Relaxed surfaces of Hf5Zr2N2 (C2/m)

Miller indices refer to the conventional cell with roughly a = 10.3 Å, b = 4.4 Å, c = 7.3 Å, beta = 98.0°. A slab's termination, or an adsorbate's site, needn't be the most stable one. Unless it was free, the lattice is the bulk crystal's, which may come from another functional.

A (401) slab (25 Hf, 10 N and 10 Zr atoms), relaxed in r2SCAN:
45
Lattice="4.4381 0 0 -2.2191 16.0534 0 0 0 24.2923" pbc="T T F"
N 0 2.29 7.336
N 2.219 4.541 7.374
Hf 2.219 2.391 7.595
Hf 0 4.444 7.623
Zr 0 9.099 7.607
Hf 0 0.159 7.681
Hf 2.219 6.682 7.716
Hf 2.219 11.488 7.708
Zr 0 13.865 7.701
Hf 2.219 9.252 9.71
Zr 0 2.264 9.821
Hf 2.219 4.525 9.836
Zr 0 6.876 9.782
Hf 0 11.522 9.811
Hf 2.219 13.715 9.83
Hf 0 16.038 9.815
N 2.219 11.491 9.87
N 0 13.784 9.957
N 2.219 4.59 12.135
Hf 2.219 6.794 12.109
Hf 0 9.077 12.081
Zr 2.219 11.33 12.084
Hf 0 13.758 12.146
Zr 0 0.134 12.209
Hf 2.219 2.387 12.211
Hf 0 4.669 12.183
N 0 6.874 12.157
N 0 13.733 14.336
N 2.219 16.026 14.423
Zr 2.219 4.587 14.51
Hf 0 6.938 14.456
Zr 2.219 9.2 14.472
Hf 0 11.479 14.478
Hf 2.219 13.802 14.462
Hf 0 15.995 14.481
Hf 0 2.211 14.583
Hf 0 4.781 16.576
Hf 2.219 11.304 16.611
Zr 0 13.652 16.591
Hf 2.219 16.029 16.584
Zr 2.219 2.365 16.686
Hf 2.219 7.019 16.67
Hf 0 9.073 16.698
N 0 6.923 16.918
N 2.219 9.173 16.957

A (20-3) slab (25 Hf, 10 N and 10 Zr atoms), relaxed in r2SCAN:
45
Lattice="4.4381 0 0 2.2191 16.0686 0 0 0 24.3721" pbc="T T F"
N 4.438 13.687 7.385
N 4.438 9.292 7.455
Zr 4.438 7.028 7.642
Hf 4.438 11.501 7.671
Hf 2.219 13.703 7.712
Zr 4.438 15.893 7.712
Hf 4.438 2.238 7.767
Hf 2.219 4.601 7.812
Hf 2.219 9.269 7.788
Zr 2.219 2.332 9.768
Hf 2.219 6.914 9.815
Hf 4.438 13.713 9.815
N 2.219 4.64 9.943
Hf 4.438 4.618 9.92
N 2.219 9.197 9.929
Hf 4.438 9.196 9.86
Zr 2.219 11.508 9.936
Hf 2.219 16.013 9.888
N 4.438 0.051 12.143
Hf 2.219 4.619 12.09
Hf 2.219 9.121 12.098
Zr 2.219 13.784 12.138
Hf 4.438 2.293 12.186
N 4.438 4.535 12.229
Zr 4.438 6.871 12.234
Hf 4.438 11.534 12.274
Hf 4.438 16.036 12.282
Zr 4.438 9.147 14.436
N 4.438 11.458 14.443
N 4.438 16.015 14.429
Hf 4.438 4.642 14.485
Hf 2.219 11.458 14.513
Hf 2.219 16.037 14.452
Zr 2.219 2.254 14.605
Hf 2.219 6.942 14.557
Hf 4.438 13.741 14.558
Hf 4.438 2.349 16.605
Hf 4.438 11.385 16.584
Hf 4.438 16.054 16.56
Zr 2.219 4.762 16.66
Hf 4.438 6.952 16.66
Hf 2.219 9.154 16.701
Zr 2.219 13.627 16.73
N 2.219 11.363 16.917
N 2.219 6.968 16.988

A (010) slab (25 Hf, 10 N and 10 Zr atoms), relaxed in r2SCAN:
45
Lattice="7.2521 0 0 1.4475 10.1628 0 0 0 23.8763" pbc="T T F"
N 6.566 2.095 7.321
N 2.133 8.067 7.321
Zr 5.832 4.246 7.503
Zr 2.868 5.917 7.503
Hf 4.49 1.436 7.64
Hf 1.379 2.805 7.624
Hf 7.32 7.358 7.624
Hf 4.21 8.727 7.64
Hf 0 0 7.704
Hf 3.579 3.655 9.588
Hf 0.724 5.081 9.565
Hf 5.12 6.508 9.588
Zr 2.214 0.768 9.709
Hf 6.553 2.237 9.727
Hf 2.146 7.926 9.727
Zr 6.486 9.395 9.709
N 1.453 2.953 9.764
N 7.247 7.21 9.764
Hf 0 0 11.938
Hf 4.436 1.457 11.938
N 6.539 2.159 11.938
Hf 1.345 2.971 11.938
Zr 5.664 4.289 11.938
Zr 3.036 5.873 11.938
Hf 7.355 7.192 11.938
N 2.16 8.004 11.938
Hf 4.263 8.706 11.938
Hf 6.553 2.237 14.149
N 1.453 2.953 14.112
N 7.247 7.21 14.112
Hf 2.146 7.926 14.149
Zr 2.214 0.768 14.167
Zr 6.486 9.395 14.167
Hf 3.579 3.655 14.288
Hf 0.724 5.081 14.311
Hf 5.12 6.508 14.288
Hf 0 0 16.172
Hf 4.49 1.436 16.236
Hf 4.21 8.727 16.236
Hf 1.379 2.805 16.253
Hf 7.32 7.358 16.253
Zr 5.832 4.246 16.373
Zr 2.868 5.917 16.373
N 6.566 2.095 16.555
N 2.133 8.067 16.555

A (10-1) slab (20 Hf, 8 N and 8 Zr atoms), relaxed in r2SCAN with the first 13 atoms held:
36
Lattice="4.4381 0 0 0 11.7037 0 0 0 26.9843" pbc="T T F"
Zr 2.219 0.424 11.6
Hf 0 9.887 11.877
N 2.219 9.848 11.957
Hf 2.219 7.65 12.394
N 2.219 5.453 12.83
Hf 0 5.413 12.91
Zr 2.219 3.173 13.187
Hf 0 0.946 13.797
Hf 2.219 10.302 14.139
Zr 0 8.074 14.749
Hf 2.219 5.834 15.025
N 0 5.794 15.106
Hf 0 3.597 15.542
Hf 0 8.831 7.709
Hf 2.219 6.681 8.151
Zr 0 4.362 8.521
N 0 2.149 8.654
Hf 2.219 2.239 8.971
Hf 0 0.096 9.289
N 0 9.572 9.622
Hf 2.219 9.496 9.78
Zr 0 7.219 10.087
Hf 2.219 4.916 10.643
Hf 0 2.64 11.025
N 0 1.375 15.942
Hf 2.219 1.349 15.987
Zr 0 10.804 16.343
Hf 2.219 8.602 16.873
Hf 0 6.24 17.312
Zr 2.219 3.908 17.83
Hf 0 1.685 18.052
N 2.219 1.732 18.379
Hf 2.219 11.226 18.562
Hf 0 9.041 18.893
N 2.219 9.134 19.225
Zr 2.219 7.03 19.468
